Relaxed structures: Pnma PdSi(111) on Pnma PdGe(111)

1 cell of PdSi(111) on 1 of PdGe(111), with [1-10] along [1-10]; the film is strained by +3.0% and +2.6% in the plane and −2.1% along its normal. The learned potential PET-MAD placed the film on the substrate, for up to three pairs of terminations. DFT then relaxed up to 6 Å on each side of the interface, with the rest of the substrate held and the rest of the film rigid, and the same atoms of each slab alone.

The interface (20 Ge, 40 Pd and 20 Si atoms), relaxed in r2SCAN+rVV10:
80
Lattice="6.7545 0 0 -1.8327 6.9804 0 0 0 38.4" pbc="T T F"
Ge 4.109 2.55 6.707
Ge 2.284 5.892 6.88
Pd 5.858 0.725 7.041
Ge -0.349 6.793 6.978
Ge -0.019 3.201 7.342
Pd 4.837 4.901 7.286
Pd 2.326 3.682 8.177
Pd 3.274 0.93 8.526
Ge 5.751 1.35 9.36
Ge 1.458 5.665 9.644
Pd -1.002 6.567 9.57
Ge 4.182 4.626 9.657
Pd -0.119 3.753 9.931
Ge 1.711 2.023 10.063
Pd 4.153 2.427 10.949
Pd 3.268 6.602 11.211
Ge 0.806 0.04 12.03
Pd 0.817 5.291 12.243
Ge -0.754 3.362 12.385
Ge 3.267 4.392 12.441
Pd 1.696 2.462 12.583
Ge 3.54 0.733 12.795
Pd 5.99 1.145 13.618
Pd 5.112 5.304 13.919
Ge 0.827 5.724 14.722
Pd 2.654 3.991 14.953
Ge 1.1 2.054 15.074
Ge 5.107 3.096 15.15
Pd 3.562 1.155 15.32
Ge 3.544 6.404 15.512
Pd -0.764 6.824 16.293
Pd 0.22 3.996 16.616
Ge 2.65 4.396 17.454
Pd 4.475 2.678 17.717
Ge 2.913 0.727 17.808
Ge 0.199 1.781 17.822
Pd 3.539 6.816 18.054
Ge 5.38 5.087 18.155
Pd 1.098 5.492 19.1
Pd 2.025 2.651 19.409
Si 4.494 3.164 20.098
Pd 6.262 1.411 20.347
Si 2 0.446 20.442
Si 2.869 6.494 20.467
Pd -1.416 5.546 20.643
Si 0.358 3.778 20.789
Pd 2.881 4.297 21.604
Pd 3.758 1.45 21.86
Si -0.477 1.947 22.698
Pd 1.282 0.182 22.86
Si 4.641 5.256 23.042
Si 1.952 6.224 22.993
Pd 0.397 4.301 23.171
Si 2.148 2.542 23.358
Pd 4.654 3.056 24.154
Pd 5.563 0.212 24.432
Si 1.315 0.692 25.237
Pd 1.264 5.912 25.423
Si -0.314 3.993 25.604
Si 3.744 4.987 25.555
Pd 2.167 3.067 25.737
Si 3.947 1.307 25.923
Pd -0.288 1.772 26.737
Pd -1.234 5.96 26.97
Si 1.311 6.487 27.79
Pd 3.073 4.693 28.011
Si 5.501 3.732 28.056
Si 1.475 2.8 28.187
Pd 3.938 1.852 28.284
Si 5.734 0.066 28.454
Pd 1.459 0.591 29.232
Pd 0.471 4.79 29.35
Pd 4.932 3.547 30.426
Si 3.183 5.323 30.457
Si 0.495 2.584 30.59
Pd 5.69 0.737 30.706
Si 3.329 1.68 30.772
Si -1.066 5.891 31.017
Pd 1.277 6.442 31.428
Pd 2.279 3.538 31.746

The slab of Pnma PdGe(111) alone (20 Ge and 20 Pd atoms), relaxed in r2SCAN+rVV10:
40
Lattice="6.7545 0 0 -1.8327 6.9804 0 0 0 25.6" pbc="T T F"
Ge 4.109 2.55 6.638
Ge 2.284 5.892 6.811
Ge -0.349 6.793 6.909
Pd 5.858 0.725 6.972
Pd 4.837 4.901 7.217
Ge -0.019 3.201 7.273
Pd 2.326 3.682 8.108
Pd 3.274 0.93 8.457
Ge 5.751 1.35 9.291
Pd -1.002 6.567 9.501
Ge 4.182 4.626 9.588
Ge 1.458 5.665 9.575
Pd -0.119 3.753 9.862
Ge 1.711 2.023 9.994
Pd 4.153 2.427 10.88
Pd 3.268 6.602 11.143
Ge 0.806 0.04 11.961
Pd 0.817 5.291 12.174
Ge -0.754 3.362 12.316
Ge 3.267 4.392 12.372
Pd 1.696 2.462 12.514
Ge 3.54 0.733 12.726
Pd 5.99 1.145 13.55
Pd 5.117 5.321 13.801
Ge 0.815 5.732 14.689
Pd 2.653 3.985 14.892
Ge 1.097 2.031 15.081
Ge 5.072 3.1 15.059
Pd 3.539 1.136 15.255
Ge 3.586 6.422 15.381
Pd -0.734 6.81 16.338
Pd 0.15 4.008 16.469
Ge 2.733 4.506 17.385
Pd 4.55 2.752 17.504
Ge 0.094 1.827 17.848
Pd 3.488 6.905 17.77
Ge 2.971 0.872 17.885
Ge 5.322 5.105 18.269
Pd 0.948 5.585 18.636
Pd 1.96 2.826 18.914

The strained slab of Pnma PdSi(111) alone (20 Pd and 20 Si atoms), relaxed in r2SCAN+rVV10:
40
Lattice="6.7545 0 0 -1.8327 6.9804 0 0 0 25.6" pbc="T T F"
Si 4.824 2.989 7.077
Si 2.074 0.064 7.181
Pd 6.452 1.113 7.241
Si 2.715 6.49 7.183
Si 0.491 3.569 7.441
Pd -1.373 5.31 7.489
Pd 2.808 4.228 8.276
Pd 3.768 1.475 8.713
Si -0.497 1.992 9.418
Pd 1.26 0.184 9.627
Si 1.921 6.182 9.657
Si 4.562 5.258 9.753
Pd 0.286 4.341 9.905
Si 2.07 2.584 10.048
Pd 4.625 3.073 10.954
Pd 5.536 0.246 11.135
Si 1.292 0.73 11.963
Pd 1.24 5.95 12.149
Si -0.337 4.031 12.33
Si 3.72 5.024 12.281
Pd 2.144 3.105 12.463
Si 3.924 1.345 12.648
Pd -0.311 1.81 13.463
Pd -1.258 5.997 13.695
Si 1.287 6.525 14.515
Pd 3.05 4.73 14.737
Si 5.478 3.77 14.782
Si 1.452 2.838 14.913
Pd 3.915 1.89 15.01
Si 5.711 0.104 15.18
Pd 1.436 0.628 15.957
Pd 0.448 4.828 16.076
Pd 4.908 3.585 17.151
Si 3.16 5.361 17.183
Si 0.471 2.622 17.316
Pd 5.667 0.774 17.431
Si 3.306 1.717 17.498
Si -1.089 5.928 17.743
Pd 1.254 6.479 18.154
Pd 2.256 3.575 18.471

The interface (20 Ge, 40 Pd and 20 Si atoms), relaxed in r2SCAN+rVV10:
80
Lattice="6.7545 0 0 -1.8327 6.9804 0 0 0 38.4" pbc="T T F"
Pd 3.42 0.651 6.731
Ge 5.806 1.217 7.009
Ge 4.082 4.598 7.346
Ge 1.536 5.316 7.307
Pd -0.967 6.42 7.438
Pd -0.18 3.592 7.654
Ge 1.679 1.942 7.82
Pd 4.177 2.433 8.719
Pd 3.29 6.622 8.994
Ge 0.798 0.045 9.777
Pd 0.822 5.29 9.955
Ge -0.727 3.355 10.107
Ge 3.268 4.388 10.114
Pd 1.702 2.452 10.351
Ge 3.535 0.717 10.522
Pd 5.986 1.149 11.377
Pd 5.11 5.316 11.641
Ge 0.806 5.728 12.464
Pd 2.649 3.999 12.677
Ge 1.079 2.069 12.819
Ge 5.099 3.099 12.875
Pd 3.529 1.17 13.017
Ge 3.54 6.421 13.229
Pd -0.765 6.829 14.057
Pd 0.191 4.014 14.352
Ge 2.655 4.431 15.164
Pd 4.484 2.701 15.388
Ge 2.928 0.762 15.513
Ge 0.186 1.804 15.579
Pd 3.556 6.848 15.748
Ge 5.371 5.112 15.948
Pd 1.061 5.528 16.731
Pd 2.049 2.701 17.056
Ge 4.481 3.105 17.887
Pd 6.302 1.384 18.148
Ge 2.91 6.412 18.237
Ge 2.027 0.486 18.261
Pd -1.383 5.52 18.494
Ge 0.456 3.792 18.591
Pd 2.93 4.198 19.538
Pd 3.855 1.358 19.841
Si -0.432 1.871 20.53
Pd 1.339 0.118 20.786
Si 4.697 5.206 20.903
Si 1.999 6.134 20.875
Pd 0.415 4.251 21.08
Si 2.187 2.483 21.223
Pd 4.706 3.01 22.034
Pd 5.585 0.162 22.295
Si 1.347 0.665 23.135
Pd 1.269 5.882 23.286
Si 3.777 4.934 23.427
Si -0.294 3.972 23.477
Pd 2.214 3.021 23.601
Si 3.97 1.261 23.791
Pd -0.281 1.771 24.584
Pd -1.203 5.91 24.864
Si 1.307 6.39 25.669
Pd 3.087 4.63 25.854
Si 1.51 2.711 26.036
Si 5.568 3.704 25.987
Pd 3.991 1.784 26.169
Si 5.771 0.024 26.354
Pd 1.525 0.505 27.164
Pd 0.57 4.669 27.373
Si 3.119 5.217 28.214
Pd 4.865 3.44 28.387
Si 0.574 2.476 28.526
Si 3.292 1.561 28.633
Pd 5.749 0.616 28.712
Si -1.053 5.786 28.885
Pd 1.394 6.283 29.521
Pd 2.324 3.489 29.872
Si 4.9 4.13 30.826
Pd -0.133 2.391 30.87
Si 2.495 1.287 31.071
Pd -1.061 6.527 31.108
Si 4.905 0.697 31.194
Si 0.699 4.73 31.399
Pd 3.054 5.393 31.721

The slab of Pnma PdGe(111) alone (20 Ge and 20 Pd atoms), relaxed in r2SCAN+rVV10:
40
Lattice="6.7545 0 0 -1.8327 6.9804 0 0 0 25.6" pbc="T T F"
Pd 3.42 0.651 6.689
Ge 5.806 1.217 6.967
Ge 4.082 4.598 7.304
Ge 1.536 5.316 7.265
Pd -0.967 6.42 7.396
Pd -0.18 3.592 7.612
Ge 1.679 1.942 7.778
Pd 4.177 2.433 8.677
Pd 3.29 6.622 8.952
Ge 0.798 0.045 9.735
Pd 0.822 5.29 9.913
Ge -0.727 3.355 10.065
Ge 3.268 4.388 10.072
Pd 1.702 2.452 10.309
Ge 3.535 0.717 10.48
Pd 5.986 1.149 11.335
Pd 5.11 5.316 11.599
Ge 0.806 5.728 12.422
Pd 2.649 3.999 12.635
Ge 1.079 2.069 12.777
Ge 5.099 3.099 12.833
Pd 3.529 1.17 12.975
Ge 3.54 6.421 13.187
Pd -0.748 6.845 14.013
Pd 0.196 4.036 14.258
Ge 2.668 4.458 15.148
Pd 4.499 2.725 15.351
Ge 2.935 0.787 15.535
Ge 0.165 1.835 15.537
Pd 3.543 6.874 15.699
Ge 5.383 5.125 15.852
Pd 1.055 5.533 16.693
Pd 2.014 2.739 16.951
Pd -0.358 1.55 17.986
Ge 4.474 3.181 17.959
Pd -1.494 5.72 18.188
Ge 2.063 0.548 18.293
Ge 2.861 6.818 18.35
Ge 0.329 3.937 18.634
Pd 2.713 4.513 18.965

The strained slab of Pnma PdSi(111) alone (20 Pd and 20 Si atoms), relaxed in r2SCAN+rVV10:
40
Lattice="6.7545 0 0 -1.8327 6.9804 0 0 0 25.6" pbc="T T F"
Pd 3.953 1.081 7.058
Si -0.439 1.723 7.387
Si 2.018 5.767 7.5
Si 4.48 5.181 7.704
Pd -0.491 6.878 7.707
Si 2.099 2.324 7.903
Pd 0.353 4.054 7.899
Pd 4.663 2.984 8.915
Pd 5.625 0.18 9.247
Si 1.309 0.673 9.911
Pd 1.25 5.858 10.082
Si -0.315 3.971 10.245
Si 3.713 4.901 10.187
Pd 2.13 3.021 10.378
Si 3.889 1.249 10.569
Pd -0.294 1.79 11.447
Pd -1.238 5.928 11.644
Si 1.281 6.421 12.457
Pd 3.062 4.661 12.643
Si 1.485 2.742 12.824
Si 5.542 3.735 12.775
Pd 3.966 1.815 12.957
Si 5.746 0.055 13.143
Pd 1.5 0.536 13.953
Pd 0.545 4.7 14.162
Si 3.094 5.248 15.002
Pd 4.84 3.471 15.175
Si 0.549 2.507 15.314
Si 3.267 1.592 15.421
Pd 5.724 0.647 15.501
Si -1.078 5.817 15.674
Pd 1.369 6.314 16.31
Pd 2.299 3.52 16.661
Si 4.874 4.161 17.614
Pd -0.158 2.422 17.658
Si 2.47 1.318 17.859
Pd -1.087 6.558 17.896
Si 4.88 0.728 17.983
Si 0.674 4.761 18.188
Pd 3.029 5.424 18.509

The interface (20 Ge, 40 Pd and 20 Si atoms), relaxed in r2SCAN+rVV10:
80
Lattice="6.7545 0 0 -1.8327 6.9804 0 0 0 38.4" pbc="T T F"
Pd 2.37 3.693 6.74
Pd 3.413 0.865 7.083
Ge 5.782 1.365 7.449
Ge 4.252 4.627 7.876
Ge 1.375 5.603 7.894
Pd -0.993 6.575 7.904
Pd -0.203 3.686 8.204
Ge 1.666 1.998 8.34
Pd 4.227 2.427 9.279
Pd 3.265 6.621 9.396
Ge 0.788 0.031 10.3
Pd 0.838 5.311 10.481
Ge 3.28 4.42 10.617
Ge -0.708 3.372 10.653
Pd 1.718 2.466 10.838
Ge 3.546 0.717 11.024
Pd 5.99 1.145 11.855
Pd 5.11 5.316 12.155
Ge 0.806 5.728 12.978
Pd 2.649 3.999 13.191
Ge 1.079 2.069 13.332
Ge 5.099 3.099 13.389
Pd 3.529 1.17 13.53
Ge 3.54 6.421 13.743
Pd -0.768 6.827 14.569
Pd 0.191 4.015 14.863
Ge 2.659 4.426 15.676
Pd 4.489 2.698 15.909
Ge 2.93 0.759 16.024
Ge 0.186 1.803 16.094
Pd 3.556 6.846 16.26
Ge 5.375 5.112 16.465
Pd 1.066 5.526 17.243
Pd 2.049 2.696 17.572
Ge 4.482 3.101 18.405
Pd 6.304 1.384 18.664
Ge 2.915 6.41 18.75
Ge 2.028 0.481 18.78
Pd -1.381 5.516 19.013
Ge 0.461 3.792 19.109
Pd 2.932 4.197 20.048
Pd 3.861 1.352 20.357
Si -0.426 1.863 21.049
Pd 1.343 0.111 21.307
Si 4.703 5.196 21.423
Si 2.003 6.13 21.395
Pd 0.425 4.244 21.601
Si 2.195 2.478 21.734
Pd 4.712 3.001 22.554
Pd 5.587 0.151 22.817
Si 1.352 0.664 23.652
Pd 1.267 5.88 23.804
Si 3.777 4.926 23.943
Si -0.294 3.969 23.991
Pd 2.207 3.024 24.11
Si 3.967 1.259 24.315
Pd -0.277 1.77 25.1
Pd -1.206 5.912 25.371
Si 1.313 6.376 26.185
Pd 3.094 4.616 26.371
Si 5.574 3.69 26.503
Si 1.516 2.697 26.552
Pd 3.998 1.77 26.685
Si 5.777 0.01 26.871
Pd 1.543 0.492 27.694
Pd 0.579 4.669 27.887
Si 3.127 5.179 28.759
Pd 4.864 3.402 28.86
Si 0.642 2.476 29.053
Pd 5.769 0.599 29.199
Si 3.276 1.558 29.186
Si -1.073 5.751 29.387
Pd 1.451 6.261 30.101
Pd 2.377 3.514 30.561
Pd -0.207 2.402 31.311
Si 4.724 4.126 31.304
Si 4.929 0.642 31.61
Si 2.481 1.245 31.63
Pd -1.205 6.562 31.589
Si 0.41 4.702 31.714

The slab of Pnma PdGe(111) alone (20 Ge and 20 Pd atoms), relaxed in r2SCAN+rVV10:
40
Lattice="6.7545 0 0 -1.8327 6.9804 0 0 0 25.6" pbc="T T F"
Pd 2.37 3.693 6.634
Pd 3.413 0.865 6.978
Ge 5.782 1.365 7.343
Ge 4.252 4.627 7.771
Ge 1.375 5.603 7.789
Pd -0.993 6.575 7.798
Pd -0.203 3.686 8.098
Ge 1.666 1.998 8.234
Pd 4.227 2.427 9.173
Pd 3.265 6.621 9.29
Ge 0.788 0.031 10.195
Pd 0.838 5.311 10.375
Ge -0.708 3.372 10.547
Ge 3.28 4.42 10.512
Pd 1.718 2.466 10.733
Ge 3.546 0.717 10.918
Pd 5.99 1.145 11.749
Pd 5.11 5.316 12.049
Ge 0.806 5.728 12.873
Pd 2.649 3.999 13.085
Ge 1.079 2.069 13.227
Ge 5.099 3.099 13.283
Pd 3.529 1.17 13.425
Ge 3.54 6.421 13.637
Pd -0.747 6.847 14.475
Pd 0.196 4.04 14.71
Ge 2.667 4.437 15.621
Pd 4.504 2.709 15.79
Ge 2.92 0.796 16.011
Ge 0.173 1.847 16.009
Pd 3.525 6.883 16.102
Ge 5.353 5.111 16.298
Pd 1.075 5.529 17.164
Pd 2.023 2.776 17.495
Pd 6.31 1.523 18.394
Ge 4.36 3.219 18.423
Pd 5.218 5.729 18.624
Ge 2.873 6.652 18.71
Ge 2.039 0.549 18.76
Ge 0.23 3.906 18.97

The strained slab of Pnma PdSi(111) alone (20 Pd and 20 Si atoms), relaxed in r2SCAN+rVV10:
40
Lattice="6.7545 0 0 -1.8327 6.9804 0 0 0 25.6" pbc="T T F"
Pd 2.9 4.168 7.157
Pd 3.903 1.32 7.428
Si 6.254 1.866 7.803
Si 1.829 6.061 8.006
Pd 1.335 0.026 8.152
Si 4.701 5.17 8.209
Si 1.991 2.397 8.387
Pd 0.252 4.211 8.395
Pd 4.701 2.996 9.471
Pd 5.558 0.182 9.587
Si 1.286 0.707 10.404
Pd 1.243 5.922 10.562
Si 3.722 4.964 10.684
Pd 2.122 3.071 10.835
Si -0.291 4.001 10.772
Si 3.899 1.281 11.061
Pd -0.299 1.787 11.913
Pd -1.234 5.959 12.133
Si 1.285 6.423 12.947
Pd 3.066 4.663 13.133
Si 1.489 2.744 13.314
Si 5.546 3.737 13.266
Pd 3.97 1.817 13.447
Si 5.75 0.057 13.633
Pd 1.515 0.539 14.456
Pd 0.551 4.716 14.649
Si 3.099 5.226 15.521
Pd 4.836 3.449 15.622
Si 0.614 2.523 15.815
Si 3.248 1.605 15.948
Pd 5.741 0.646 15.961
Si -1.101 5.798 16.149
Pd 1.423 6.308 16.863
Pd 2.349 3.561 17.323
Pd -0.235 2.449 18.073
Si 4.696 4.173 18.066
Si 4.901 0.689 18.373
Si 2.453 1.292 18.392
Pd -1.233 6.609 18.352
Si 0.382 4.749 18.476
